Relaxed point defects in CdSe (P3121)

Each is one defect in a periodic cell, named by the atoms that it adds and removes. Nearby atoms may have rearranged, and its site needn't be the most stable one. Unless it was free, the lattice is the bulk crystal's, which may come from another functional.

One Se vacancy (Cd27Se26, charge +2), relaxed in r2SCAN+rVV10:
53
Lattice="6.1784 -3.5671 -9.8613 0 7.1342 -9.8613 6.1784 3.5671 9.8613" pbc="T T T"
Se 7.052 4.945 -14.687
Cd 6.66 2.257 -13.303
Cd 4.848 5.903 -13.205
Se 6.514 0.079 -11.56
Se 4.666 3.566 -11.524
Cd 2.882 4.937 -9.89
Cd 4.859 1.235 -9.842
Cd 6.705 4.844 -9.699
Se 9.046 5.567 -8.463
Se 7.103 2.229 -8.428
Se 5.073 -1.474 -8.25
Se 2.972 2.079 -8.188
Se 0.925 5.642 -8.175
Se 4.807 5.711 -8.026
Cd 10.724 7.131 -6.692
Cd 6.754 0.009 -6.59
Cd 8.771 3.606 -6.638
Cd 2.629 7.119 -6.505
Cd 6.7 7.177 -6.53
Cd 4.544 3.602 -6.435
Se 10.953 4.989 -5.134
Se 9.072 1.469 -4.988
Se 7.043 5.053 -4.983
Se 9.109 8.606 -4.964
Se 5.05 1.465 -4.938
Se 4.968 8.63 -4.903
Se 2.839 5.168 -4.665
Cd 8.952 -0.946 -3.509
Cd 6.963 2.224 -3.254
Cd 11.09 2.199 -3.287
Cd 2.817 2.309 -3.296
Cd 5.006 5.788 -3.293
Cd 9.024 5.766 -3.279
Cd 6.963 9.354 -3.301
Se 2.416 -0.005 -1.664
Se 10.614 -0.014 -1.671
Se 6.526 -0.114 -1.603
Se 4.467 3.568 -1.642
Se 8.587 3.57 -1.64
Se 6.557 7.137 -1.627
Cd 0.831 1.33 -0.02
Cd 9.023 1.272 0.004
Cd 4.944 1.363 -0.015
Cd 7.006 4.915 0.031
Cd 5.034 8.527 0.032
Cd 2.844 4.516 0.205
Se 7.083 2.043 1.636
Se 5.005 5.602 1.622
Se 2.935 2.102 1.672
Cd 6.678 7.111 3.238
Cd 4.771 3.571 3.314
Cd 8.719 3.571 3.297
Se 7.06 5.098 4.92

One Se vacancy (Cd27Se26, charge -2), loosely relaxed in r2SCAN+rVV10:
53
Lattice="6.1784 -3.5671 -9.8613 0 7.1342 -9.8613 6.1784 3.5671 9.8613" pbc="T T T"
Se 7.048 4.784 -14.625
Cd 4.876 5.925 -13.191
Cd 7.059 2.336 -13.119
Se 6.521 -0.004 -11.525
Se 4.569 3.645 -11.473
Cd 8.85 2.201 -10.628
Cd 6.961 4.659 -9.98
Cd 4.813 1.298 -9.872
Cd 7.016 -2.114 -9.815
Cd 2.845 4.869 -9.793
Se 4.925 -1.495 -8.185
Se 2.829 2.158 -8.218
Se 6.908 2.2 -8.218
Se 0.883 5.709 -8.159
Se 8.948 5.814 -8.246
Se 4.937 5.871 -8.2
Cd 4.859 3.489 -6.668
Cd 8.894 3.514 -6.682
Cd 6.871 -0.059 -6.596
Cd 2.842 7.075 -6.551
Cd 6.895 7.134 -6.56
Cd 10.822 7.077 -6.551
Se 9.002 1.318 -4.953
Se 4.892 1.234 -4.894
Se 2.935 4.826 -4.873
Se 7.039 4.797 -4.94
Se 11.11 4.955 -4.92
Se 4.906 8.374 -4.89
Se 8.953 8.49 -4.91
Cd 8.974 -1.043 -3.457
Cd 4.972 5.828 -3.397
Cd 2.794 2.34 -3.304
Cd 10.919 2.321 -3.256
Cd 6.799 2.371 -3.236
Cd 8.953 5.855 -3.236
Cd 6.844 9.436 -3.202
Se 10.772 -0.185 -1.69
Se 6.707 0.007 -1.602
Se 2.487 0.062 -1.597
Se 8.752 3.493 -1.631
Se 4.574 3.587 -1.586
Se 6.643 7.046 -1.636
Cd 4.822 1.201 0.048
Cd 8.931 1.179 0
Cd 6.825 4.72 0.022
Cd 4.97 8.424 0.124
Se 4.778 5.884 1.59
Se 6.902 2.31 1.699
Se 2.867 2.185 1.762
Cd 4.797 3.582 3.261
Cd 8.855 3.581 3.334
Cd 6.694 7.083 3.26
Se 6.901 4.924 4.907

One Se vacancy (Cd27Se26, charge -1, atomic moments summing to 0.5 μB), relaxed in r2SCAN+rVV10:
53
Lattice="6.1784 -3.5671 -9.8613 0 7.1342 -9.8613 6.1784 3.5671 9.8613" pbc="T T T"
Se 7.086 4.891 -14.632
Cd 4.885 5.904 -13.155
Cd 7.066 2.415 -13.127
Se 4.427 3.589 -11.454
Se 6.43 -0.006 -11.437
Cd 8.489 2.107 -10.576
Cd 6.981 4.602 -10.087
Cd 2.844 4.994 -9.857
Cd 6.984 -2.134 -9.823
Cd 4.767 1.284 -9.836
Cd 11.137 5.034 -9.799
Se 9.044 5.668 -8.283
Se 4.941 -1.566 -8.172
Se 0.903 5.619 -8.163
Se 5.008 5.618 -8.206
Se 2.877 2.047 -8.145
Se 6.988 1.985 -8.149
Cd 4.849 3.443 -6.654
Cd 8.832 3.486 -6.734
Cd 6.764 -0.171 -6.556
Cd 2.834 6.986 -6.587
Cd 10.749 7.026 -6.554
Cd 6.72 7.086 -6.601
Se 7.13 4.996 -4.961
Se 9.107 1.452 -4.916
Se 3.008 4.974 -4.851
Se 11.22 4.977 -4.889
Se 5.007 8.608 -4.942
Se 9.103 8.572 -4.885
Se 5.01 1.408 -4.837
Cd 9.038 -0.991 -3.547
Cd 6.986 2.195 -3.252
Cd 11.106 2.286 -3.35
Cd 2.865 2.378 -3.31
Cd 5.048 5.646 -3.301
Cd 9.084 5.75 -3.294
Cd 6.945 9.436 -3.289
Se 10.618 -0.014 -1.67
Se 6.532 -0.007 -1.557
Se 2.402 0.061 -1.624
Se 8.504 3.593 -1.576
Se 6.436 7.184 -1.633
Se 4.239 3.741 -1.46
Cd 8.952 1.278 0.006
Cd 4.839 1.42 -0.024
Cd 6.882 4.996 0.028
Se 6.997 2.1 1.684
Se 4.883 5.694 1.676
Se 2.892 2 1.755
Cd 4.738 3.515 3.185
Cd 6.678 7.03 3.226
Cd 8.788 3.495 3.307
Se 7.078 5.023 4.968

One Cd vacancy (Cd26Se27, charge -2), loosely relaxed in r2SCAN+rVV10:
53
Lattice="6.1784 -3.5671 -9.8613 0 7.1342 -9.8613 6.1784 3.5671 9.8613" pbc="T T T"
Se 7.052 4.975 -14.809
Cd 6.937 2.258 -13.246
Cd 5.01 5.76 -13.232
Cd 9.024 5.58 -13.14
Se 6.47 -0.005 -11.505
Se 8.519 3.431 -11.473
Se 4.359 3.617 -11.484
Cd 4.895 1.416 -9.882
Cd 7.018 4.915 -9.866
Cd 2.872 5.158 -9.869
Cd 6.969 -2.236 -9.784
Se 4.959 -1.489 -8.218
Se 2.885 2.035 -8.226
Se 7 2.067 -8.18
Se 5.042 5.582 -8.233
Se 9.143 5.634 -8.225
Se 0.885 5.726 -8.217
Cd 4.634 3.509 -6.615
Cd 8.762 3.566 -6.596
Cd 6.595 7.124 -6.577
Cd 10.951 7.123 -6.576
Cd 6.764 -0.038 -6.541
Se 4.969 1.428 -4.95
Se 7.027 5.047 -4.954
Se 9.046 1.504 -4.933
Se 2.879 4.872 -4.906
Se 11.112 5.028 -4.931
Se 5.027 8.648 -4.913
Se 9.124 8.599 -4.93
Cd 2.799 2.532 -3.44
Cd 4.818 5.845 -3.352
Cd 11.05 2.175 -3.281
Cd 8.955 5.857 -3.299
Cd 6.996 9.379 -3.29
Cd 6.862 2.274 -3.247
Se 10.543 -0.047 -1.668
Se 2.36 0.136 -1.693
Se 4.607 3.581 -1.673
Se 6.475 7.128 -1.693
Se 6.483 0.006 -1.603
Se 8.584 3.57 -1.647
Cd 6.897 4.904 -0.05
Cd 8.995 1.332 -0.008
Cd 4.867 1.36 0.015
Cd 2.83 4.613 0.144
Cd 5.03 8.528 0.07
Se 2.922 2.247 1.583
Se 4.991 5.683 1.649
Se 7.054 2.053 1.659
Cd 4.648 3.615 3.34
Cd 8.771 3.55 3.306
Cd 6.761 7.179 3.255
Se 6.984 5.037 4.88

One interstitial Cd atom (Cd28Se27, charge +2), loosely relaxed in r2SCAN+rVV10:
55
Lattice="6.1784 -3.5671 -9.8613 0 7.1342 -9.8613 6.1784 3.5671 9.8613" pbc="T T T"
Se 7.073 5.047 -14.82
Cd 6.893 2.3 -13.185
Cd 5.001 5.792 -13.153
Cd 8.975 5.92 -13.193
Se 8.558 3.613 -11.602
Se 6.516 0.039 -11.55
Se 4.408 3.584 -11.52
Cd 5.029 1.468 -9.875
Cd 9.019 1.56 -9.905
Cd 2.68 4.66 -9.873
Cd 7.117 5.036 -9.91
Cd 6.976 -2.023 -9.818
Cd 11.113 5.114 -9.822
Se 5.017 -1.507 -8.166
Se 7.094 2.04 -8.169
Se 3.068 2.067 -8.157
Se 5.07 5.456 -8.247
Se 0.929 5.61 -8.18
Se 9.134 5.565 -8.155
Cd 6.56 7.012 -6.584
Cd 10.8 7.113 -6.575
Cd 6.674 0.019 -6.518
Cd 0.675 3.604 -6.482
Cd 8.698 3.569 -6.497
Cd 2.589 7.148 -6.541
Cd 4.637 3.543 -6.409
Se 2.889 5.036 -4.957
Se 11.158 5.019 -4.954
Se 4.932 8.578 -5.003
Se 4.937 1.434 -4.867
Se 6.968 5.032 -4.87
Se 9.175 8.618 -4.852
Se 9.011 1.523 -4.841
Cd 9.029 5.877 -3.402
Cd 6.95 9.284 -3.448
Cd 2.747 2.109 -3.271
Cd 11.006 2.371 -3.298
Cd 4.791 5.923 -3.293
Cd 6.751 2.419 -3.186
Se 4.342 3.655 -1.779
Se 10.653 0.023 -1.72
Se 8.53 3.665 -1.658
Se 2.172 0.004 -1.626
Se 6.459 0.094 -1.6
Se 6.42 7.264 -1.647
Cd 4.315 0.293 -0.067
Cd 9.192 1.501 -0.137
Cd 7.254 5.318 -0.036
Cd 5.413 3.001 0.529
Se 3.045 2.038 1.622
Se 5.084 5.56 1.605
Se 7.381 1.867 1.749
Cd 8.812 3.552 3.339
Cd 4.649 3.75 3.579
Se 6.977 4.993 4.881

Se in place of one Cd atom (Cd26Se28, charge +2), relaxed in r2SCAN+rVV10:
54
Lattice="6.1784 -3.5671 -9.8613 0 7.1342 -9.8613 6.1784 3.5671 9.8613" pbc="T T T"
Se 7.23 4.848 -15.008
Cd 6.884 2.227 -13.137
Cd 9.007 5.822 -13.135
Se 4.499 3.573 -11.551
Se 6.461 0.004 -11.525
Se 8.559 3.565 -11.503
Cd 10.746 4.725 -10.064
Cd 6.914 -2.18 -9.907
Cd 4.888 1.381 -9.86
Cd 2.86 4.908 -9.892
Cd 8.957 1.296 -9.837
Cd 6.926 4.87 -9.819
Se 5.021 -1.462 -8.195
Se 2.941 2.128 -8.186
Se 7.035 2.121 -8.229
Se 9.12 5.608 -8.199
Se 4.941 5.699 -8.19
Se 1.071 5.85 -7.991
Cd 6.673 0.038 -6.558
Se 2.648 7.13 -6.589
Cd 10.813 7.136 -6.596
Cd 4.659 3.592 -6.526
Cd 8.757 3.558 -6.532
Cd 6.743 7.138 -6.533
Se 9.081 1.418 -4.97
Se 11.168 5.03 -4.982
Se 9.097 8.631 -4.979
Se 5 1.46 -4.897
Se 7.036 5.062 -4.894
Se 4.955 8.588 -4.939
Se 2.957 5.053 -4.82
Cd 6.972 2.211 -3.295
Cd 11.025 2.225 -3.312
Cd 2.732 2.342 -3.328
Cd 9.063 5.759 -3.295
Cd 6.923 9.416 -3.314
Cd 4.573 -1.122 -3.168
Cd 4.98 5.789 -3.186
Se 6.556 -0.149 -1.754
Se 2.395 -0.002 -1.64
Se 10.665 0.01 -1.617
Se 4.362 3.539 -1.625
Se 8.544 3.559 -1.648
Se 6.577 7.253 -1.528
Cd 4.977 1.288 -0.051
Cd 9.079 1.373 0.011
Cd 7.016 4.936 0.009
Se 7.058 2.007 1.609
Se 2.941 2.056 1.57
Se 5.034 5.616 1.619
Cd 8.732 3.569 3.243
Cd 4.692 3.55 3.284
Cd 6.666 7.102 3.267
Se 7.011 5.015 4.922

Se in place of one Cd atom (Cd26Se28, charge +1, atomic moments summing to 0.7 μB), relaxed in r2SCAN+rVV10:
54
Lattice="6.1784 -3.5671 -9.8613 0 7.1342 -9.8613 6.1784 3.5671 9.8613" pbc="T T T"
Se 6.963 5.024 -14.734
Cd 6.892 2.313 -13.201
Cd 4.807 5.892 -13.165
Cd 8.957 5.882 -13.187
Se 4.488 3.56 -11.557
Se 6.489 0.044 -11.538
Se 8.589 3.553 -11.509
Cd 10.771 4.748 -10.091
Cd 6.924 -2.17 -9.942
Cd 8.958 1.303 -9.854
Cd 4.903 1.387 -9.863
Cd 7.004 4.899 -9.877
Cd 2.925 4.97 -9.924
Se 5.078 5.595 -8.258
Se 5.012 -1.501 -8.229
Se 7.051 2.038 -8.189
Se 2.944 2.088 -8.187
Se 9.174 5.614 -8.208
Se 1.109 5.784 -8.033
Cd 4.675 3.573 -6.562
Cd 8.749 3.561 -6.562
Se 2.654 6.981 -6.647
Cd 10.827 7.157 -6.565
Cd 6.652 -0.022 -6.536
Cd 6.688 7.147 -6.535
Se 11.169 5.026 -4.989
Se 9.061 8.61 -4.951
Se 4.973 1.49 -4.906
Se 9.094 1.465 -4.942
Se 7.038 5.064 -4.905
Se 4.942 8.578 -4.904
Se 2.946 5.018 -4.844
Cd 6.954 2.225 -3.287
Cd 2.765 2.321 -3.327
Cd 11.038 2.26 -3.297
Cd 9.046 5.784 -3.31
Cd 6.909 9.426 -3.304
Cd 4.96 5.808 -3.211
Se 6.512 -0.016 -1.654
Se 10.621 0.011 -1.65
Se 2.386 0.012 -1.649
Se 4.385 3.559 -1.622
Se 8.552 3.573 -1.646
Se 6.581 7.227 -1.531
Cd 4.92 1.324 0.014
Cd 9.032 1.361 0.002
Cd 7.003 4.926 0.021
Se 2.893 1.998 1.635
Se 7.056 2.039 1.643
Se 5.022 5.598 1.645
Cd 4.64 3.526 3.301
Cd 8.75 3.566 3.284
Cd 6.68 7.082 3.273
Se 7.009 5.011 4.935

Cd in place of one Se atom (Cd28Se26, charge +2), relaxed in r2SCAN+rVV10:
54
Lattice="6.1784 -3.5671 -9.8613 0 7.1342 -9.8613 6.1784 3.5671 9.8613" pbc="T T T"
Se 7.036 5.009 -14.762
Cd 6.743 2.125 -13.232
Cd 4.847 5.833 -13.198
Se 6.486 0.032 -11.484
Cd 8.793 3.535 -11.5
Se 4.571 3.56 -11.54
Cd 4.866 1.338 -9.858
Cd 2.894 4.907 -9.894
Cd 6.809 4.959 -9.765
Se 9.081 5.593 -8.364
Se 5.045 -1.528 -8.251
Se 7.072 2.14 -8.315
Se 2.935 2.058 -8.203
Se 0.951 5.62 -8.195
Se 4.87 5.667 -8.081
Cd 8.803 3.565 -6.656
Cd 6.652 0.008 -6.6
Cd 10.762 7.146 -6.609
Cd 4.565 3.569 -6.516
Cd 2.602 7.134 -6.505
Cd 6.679 7.17 -6.536
Se 11.018 5.006 -5.084
Se 9.116 1.492 -4.953
Se 7.072 5.046 -4.984
Se 9.076 8.611 -4.957
Se 5.02 1.496 -4.927
Se 4.943 8.606 -4.91
Se 2.853 5.125 -4.766
Cd 8.923 -0.932 -3.517
Cd 5.021 5.76 -3.366
Cd 2.839 2.217 -3.283
Cd 11.089 2.216 -3.281
Cd 6.967 2.295 -3.323
Cd 9.025 5.79 -3.287
Cd 6.914 9.377 -3.299
Se 6.501 -0.075 -1.664
Se 2.38 -0.017 -1.668
Se 10.583 -0.015 -1.667
Se 4.432 3.593 -1.649
Se 8.546 3.579 -1.64
Se 6.494 7.14 -1.63
Cd 0.83 1.261 0.037
Cd 4.953 1.371 -0.031
Cd 9.042 1.375 -0.01
Cd 6.95 4.917 0.007
Cd 5.04 8.592 0.051
Cd 2.805 4.499 0.223
Se 7.059 2.048 1.635
Se 2.971 2.062 1.639
Se 4.971 5.609 1.633
Cd 6.673 7.095 3.237
Cd 4.787 3.561 3.313
Cd 8.721 3.563 3.291
Se 7.043 5.081 4.927

Cd in place of one Se atom (Cd28Se26, charge +4), relaxed in r2SCAN+rVV10:
54
Lattice="6.1784 -3.5671 -9.8613 0 7.1342 -9.8613 6.1784 3.5671 9.8613" pbc="T T T"
Cd 4.752 3.841 -16.021
Se 7.006 4.891 -14.757
Cd 6.677 2.142 -13.373
Se 6.43 0.087 -11.57
Se 4.681 3.569 -11.617
Cd 6.565 4.937 -9.997
Cd 2.901 4.958 -10.037
Cd 4.856 1.393 -9.898
Cd 11.231 6.511 -9.091
Se 8.948 5.115 -8.778
Se 5.022 -1.607 -8.265
Se 7.069 1.974 -8.334
Se 2.933 1.954 -8.22
Se 1.032 5.412 -8.205
Se 4.815 5.602 -8.132
Cd 8.689 3.484 -6.668
Cd 6.787 -0.038 -6.556
Cd 4.549 3.506 -6.573
Cd 2.543 7.004 -6.559
Cd 6.538 7.121 -6.576
Se 10.927 4.938 -5.234
Se 7.022 4.984 -5.089
Se 4.971 1.419 -4.996
Se 9.067 1.401 -4.994
Se 4.873 8.483 -4.837
Se 8.948 8.583 -4.841
Se 2.815 5.056 -4.728
Cd 8.825 -0.971 -3.453
Cd 9.001 5.843 -3.453
Cd 2.806 2.308 -3.399
Cd 6.876 2.351 -3.425
Cd 4.992 5.757 -3.428
Cd 4.701 -1.087 -3.347
Cd 11.011 2.268 -3.325
Cd 6.73 9.486 -3.184
Se 6.542 -0.036 -1.763
Se 10.6 -0.005 -1.761
Se 8.561 3.608 -1.829
Se 2.373 0.031 -1.683
Se 4.413 3.565 -1.683
Se 6.572 7.064 -1.719
Cd 8.969 1.486 -0.212
Cd 4.532 7.292 -0.2
Cd 4.993 1.414 -0.066
Cd 1.001 1.603 -0.055
Cd 7.069 4.843 -0.044
Cd 2.802 4.392 0.205
Se 7.115 1.917 1.594
Se 5.07 5.364 1.622
Se 3.019 1.985 1.696
Cd 6.629 6.963 3.224
Cd 8.616 3.493 3.29
Cd 4.694 3.442 3.439
Se 6.978 4.987 4.937

Cd in place of one Se atom (Cd28Se26, charge +1, atomic moments summing to 0.5 μB), relaxed in r2SCAN+rVV10:
54
Lattice="6.1784 -3.5671 -9.8613 0 7.1342 -9.8613 6.1784 3.5671 9.8613" pbc="T T T"
Se 7.03 5.008 -14.801
Cd 6.832 2.112 -13.241
Cd 4.841 5.866 -13.178
Se 4.524 3.575 -11.53
Cd 8.578 3.562 -11.515
Se 6.509 -0.015 -11.448
Cd 4.896 1.347 -9.859
Cd 2.884 4.919 -9.904
Cd 6.897 5.043 -9.754
Cd 11.132 4.983 -9.799
Se 7.089 2.126 -8.252
Se 5.018 -1.541 -8.229
Se 2.935 2.047 -8.23
Se 0.939 5.622 -8.228
Se 9.111 5.702 -8.248
Se 4.899 5.744 -8.14
Cd 6.656 0.002 -6.605
Cd 4.598 3.569 -6.595
Cd 8.853 3.591 -6.631
Cd 2.625 7.097 -6.514
Cd 6.727 7.16 -6.526
Cd 10.78 7.15 -6.525
Se 11.056 4.944 -5.041
Se 4.994 1.487 -4.942
Se 9.129 1.485 -4.945
Se 2.912 4.983 -4.882
Se 7.081 5.031 -4.944
Se 4.921 8.572 -4.922
Se 9.061 8.622 -4.929
Cd 8.897 -0.898 -3.537
Cd 4.952 5.774 -3.377
Cd 2.835 2.239 -3.301
Cd 11.096 2.22 -3.266
Cd 6.945 2.33 -3.341
Cd 9.037 5.79 -3.275
Cd 6.879 9.364 -3.281
Se 10.591 -0.054 -1.676
Se 2.376 -0.009 -1.686
Se 6.528 -0.002 -1.696
Se 4.428 3.605 -1.643
Se 8.559 3.573 -1.634
Se 6.427 7.13 -1.629
Cd 0.803 1.266 0.027
Cd 4.953 1.362 -0.032
Cd 9.047 1.359 -0.009
Cd 6.936 4.912 -0.003
Cd 2.781 4.455 0.237
Se 2.974 2.055 1.641
Se 7.055 2.065 1.646
Se 4.957 5.626 1.632
Cd 6.722 7.095 3.226
Cd 4.81 3.553 3.305
Cd 8.765 3.561 3.29
Se 7.036 5.057 4.912
